Relaxed surfaces of HfTaSi (Fmmm)

Miller indices refer to the conventional cell with roughly a = 9.0 Å, b = 9.0 Å, c = 5.1 Å. A slab's termination, or an adsorbate's site, needn't be the most stable one. Unless it was free, the lattice is the bulk crystal's, which may come from another functional.

A (111) slab (8 Hf, 8 Si and 8 Ta atoms), relaxed in r2SCAN:
24
Lattice="5.0884 0 0 1.2913 5.0522 0 0 0 29.6392" pbc="T T F"
Hf 2.424 4.746 7.571
Si 2.563 2.052 7.739
Ta 5.082 2.806 8.403
Ta 3.82 0.316 9.442
Si 1.288 1.063 9.849
Hf 2.574 3.42 10.185
Hf 5.034 2.796 11.468
Si 5.057 0.1 11.826
Ta 2.508 0.849 12.204
Ta 2.505 3.423 13.457
Si 5.047 4.175 13.826
Hf 5.075 1.478 14.177
Hf 2.442 0.862 15.462
Si 3.762 3.218 15.813
Ta 1.216 3.969 16.183
Ta 5.009 1.492 17.435
Si 2.461 2.24 17.813
Hf 3.775 4.596 18.171
Hf 1.146 3.972 19.454
Si 1.141 1.278 19.79
Ta 3.697 2.024 20.197
Ta 3.726 4.586 21.237
Si 4.954 0.289 21.9
Hf 1.297 2.647 22.068

A (311) slab (10 Hf, 10 Si and 10 Ta atoms), relaxed in r2SCAN:
30
Lattice="5.2146 0 0 1.4345 8.0105 0 0 0 26.0241" pbc="T T F"
Si 5.387 4.888 7.44
Ta 2.754 1.38 7.992
Hf 1.436 7.347 8.024
Hf 2.718 4.445 8.053
Ta 5.262 2.517 8.572
Si 4.047 6.769 8.577
Si 1.317 0.634 9.985
Ta 5.391 5.021 10.171
Hf 2.69 2.952 10.519
Hf 3.916 0.207 10.568
Ta 2.685 6.183 10.911
Si 5.299 2.514 11.199
Si 4.032 4.4 12.415
Ta 1.452 0.73 12.647
Hf 5.404 6.682 12.964
Hf 1.42 3.969 13.06
Ta 3.937 1.911 13.377
Si 2.791 6.251 13.609
Si 0.09 0.126 14.825
Ta 4.138 4.469 15.113
Hf 1.473 2.434 15.457
Hf 4.133 7.699 15.505
Ta 1.432 5.63 15.853
Si 4.073 2.007 16.039
Si 2.777 3.883 17.447
Ta 0.127 0.124 17.452
Ta 2.635 1.261 18.032
Hf 5.388 3.305 18
Hf 4.105 6.206 17.971
Si 1.437 5.763 18.585

A (010) slab (6 Hf, 6 Si and 6 Ta atoms), relaxed in r2SCAN with the first 6 atoms held:
18
Lattice="5.0884 0 0 -2.5057 4.4287 0 0 0 27.1914" pbc="T T F"
Hf 2.515 1.5 12.041
Hf 0.067 2.928 12.041
Ta 0 0 13.473
Si 2.544 0 14.312
Si -1.253 2.214 14.312
Ta 1.291 2.214 15.15
Hf 3.851 0.722 7.597
Hf -1.268 3.707 7.597
Ta 1.291 2.214 8.837
Si 2.544 0 9.78
Si -1.253 2.214 9.78
Ta 0 0 10.607
Hf 3.861 0.716 16.614
Hf -1.279 3.713 16.614
Ta 1.291 2.214 17.968
Si 2.544 0 18.945
Si -1.253 2.214 18.945
Ta 0 0 19.357

A (131) slab (10 Hf, 10 Si and 10 Ta atoms), relaxed in r2SCAN:
30
Lattice="5.0884 0 0 -1.2144 8.0468 0 0 0 26.2467" pbc="T T F"
Si 1.383 4.207 7.445
Hf 3.884 7.924 7.759
Ta 2.567 1.894 8.266
Ta 3.818 4.688 8.331
Si 0.044 2.419 8.539
Hf 1.308 6.693 8.516
Si 3.854 0.524 10.024
Hf 1.348 4.229 10.21
Ta 3.873 6.278 10.536
Ta 1.294 1.069 10.659
Hf 3.822 3.039 10.981
Si 1.326 6.773 11.242
Si 0.022 4.927 12.507
Hf 3.863 0.582 12.738
Ta 1.316 2.643 13.055
Ta 2.558 5.404 13.192
Hf 0.011 7.465 13.509
Si 3.852 3.12 13.74
Si 2.548 1.274 15.004
Hf 0.052 5.008 15.265
Ta 2.58 6.978 15.587
Ta 0.001 1.769 15.711
Hf 2.526 3.818 16.036
Si 0.02 7.523 16.222
Hf 2.566 1.354 17.731
Si 3.83 5.628 17.707
Ta 0.056 3.359 17.916
Ta 1.307 6.153 17.981
Hf -0.01 0.123 18.488
Si 2.491 3.84 18.802

A (011) slab (10 Hf, 10 Si and 10 Ta atoms), relaxed in r2SCAN:
30
Lattice="5.2146 0 0 0 8.7911 0 0 0 25.3368" pbc="T T F"
Ta 5.185 0 7.899
Si 3.848 2.2 8.068
Si 3.848 6.591 8.068
Hf 1.225 2.91 8.248
Hf 1.225 5.881 8.248
Ta 2.533 0 8.984
Ta 3.974 4.396 9.599
Hf 5.203 1.429 10.43
Si 2.609 2.224 10.436
Si 2.609 6.567 10.436
Hf 5.203 7.362 10.43
Ta 1.2 4.396 11.092
Ta 2.711 0 11.955
Si 1.347 2.212 12.668
Hf 3.955 2.981 12.668
Hf 3.955 5.81 12.668
Si 1.347 6.58 12.668
Ta 5.198 0 13.382
Ta 1.495 4.396 14.245
Hf 2.706 1.429 14.907
Si 0.086 2.224 14.901
Si 0.086 6.567 14.901
Hf 2.706 7.362 14.907
Ta 3.935 4.396 15.737
Ta 0.161 0 16.353
Hf 1.47 2.91 17.089
Hf 1.47 5.881 17.089
Si 4.061 2.2 17.269
Si 4.061 6.591 17.269
Ta 2.724 0 17.438

A (101) slab (10 Hf, 10 Si and 10 Ta atoms), relaxed in r2SCAN:
30
Lattice="5.0884 0 0 0 9.0822 0 0 0 25.285" pbc="T T F"
Hf 1.255 0 7.704
Si 4.988 2.288 8.02
Si 4.988 6.794 8.02
Ta 2.394 3.079 8.425
Ta 2.394 6.003 8.425
Hf 3.763 0 8.947
Hf 5.021 4.541 9.478
Ta 1.233 1.466 10.392
Ta 1.233 7.616 10.392
Si 3.803 2.273 10.454
Si 3.803 6.809 10.454
Hf 2.397 4.541 11.109
Hf 3.792 0 11.938
Si 2.467 2.271 12.643
Ta 5.011 3.136 12.643
Ta 5.011 5.946 12.643
Si 2.467 6.811 12.643
Hf 1.142 0 13.347
Hf 2.537 4.541 14.176
Si 1.131 2.273 14.831
Si 1.131 6.809 14.831
Ta 3.701 1.466 14.893
Ta 3.701 7.616 14.893
Hf 5.002 4.541 15.807
Hf 1.171 0 16.338
Ta 2.54 3.079 16.86
Ta 2.54 6.003 16.86
Si 5.035 2.288 17.265
Si 5.035 6.794 17.265
Hf 3.679 0 17.581

A (001) slab (20 Hf, 20 Si and 20 Ta atoms), relaxed in r2SCAN:
60
Lattice="8.7911 0 0 0 9.0822 0 0 0 27.8168" pbc="T T F"
Si 2.198 2.271 7.616
Si 6.593 2.271 7.616
Hf 2.913 4.601 8.726
Hf 5.878 4.601 8.726
Hf 1.483 9.022 8.726
Hf 7.309 9.022 8.726
Ta 4.396 1.407 8.839
Ta 0 3.134 8.839
Ta 0 5.971 8.986
Ta 4.396 7.652 8.986
Si 2.198 2.271 10.032
Si 6.593 2.271 10.032
Si 2.198 6.812 10.042
Si 6.593 6.812 10.042
Hf 2.968 -0.001 11.334
Hf 5.823 -0.001 11.334
Ta 0 1.439 11.307
Ta 4.396 3.102 11.307
Hf 1.428 4.542 11.334
Hf 7.364 4.542 11.334
Ta 4.396 5.994 11.353
Ta 0 7.629 11.353
Si 2.198 2.271 12.622
Si 6.593 2.271 12.622
Si 2.198 6.812 12.624
Si 6.593 6.812 12.624
Hf 1.411 0.006 13.908
Hf 7.38 0.006 13.908
Ta 4.396 1.438 13.908
Ta 0 3.103 13.908
Hf 2.985 4.535 13.908
Hf 5.806 4.535 13.908
Ta 0 5.967 13.908
Ta 4.396 7.657 13.908
Si 2.198 2.271 15.195
Si 6.593 2.271 15.195
Si 2.198 6.812 15.193
Si 6.593 6.812 15.193
Hf 2.968 -0.001 16.483
Hf 5.823 -0.001 16.483
Ta 0 1.439 16.51
Ta 4.396 3.102 16.51
Hf 1.428 4.542 16.483
Hf 7.364 4.542 16.483
Ta 4.396 5.994 16.464
Ta 0 7.629 16.464
Si 2.198 2.271 17.785
Si 6.593 2.271 17.785
Si 2.198 6.812 17.775
Si 6.593 6.812 17.775
Ta 0 5.971 18.831
Ta 4.396 7.652 18.831
Ta 4.396 1.407 18.978
Ta 0 3.134 18.978
Hf 2.913 4.601 19.091
Hf 5.878 4.601 19.091
Hf 1.483 9.022 19.091
Hf 7.309 9.022 19.091
Si 2.198 2.271 20.2
Si 6.593 2.271 20.2
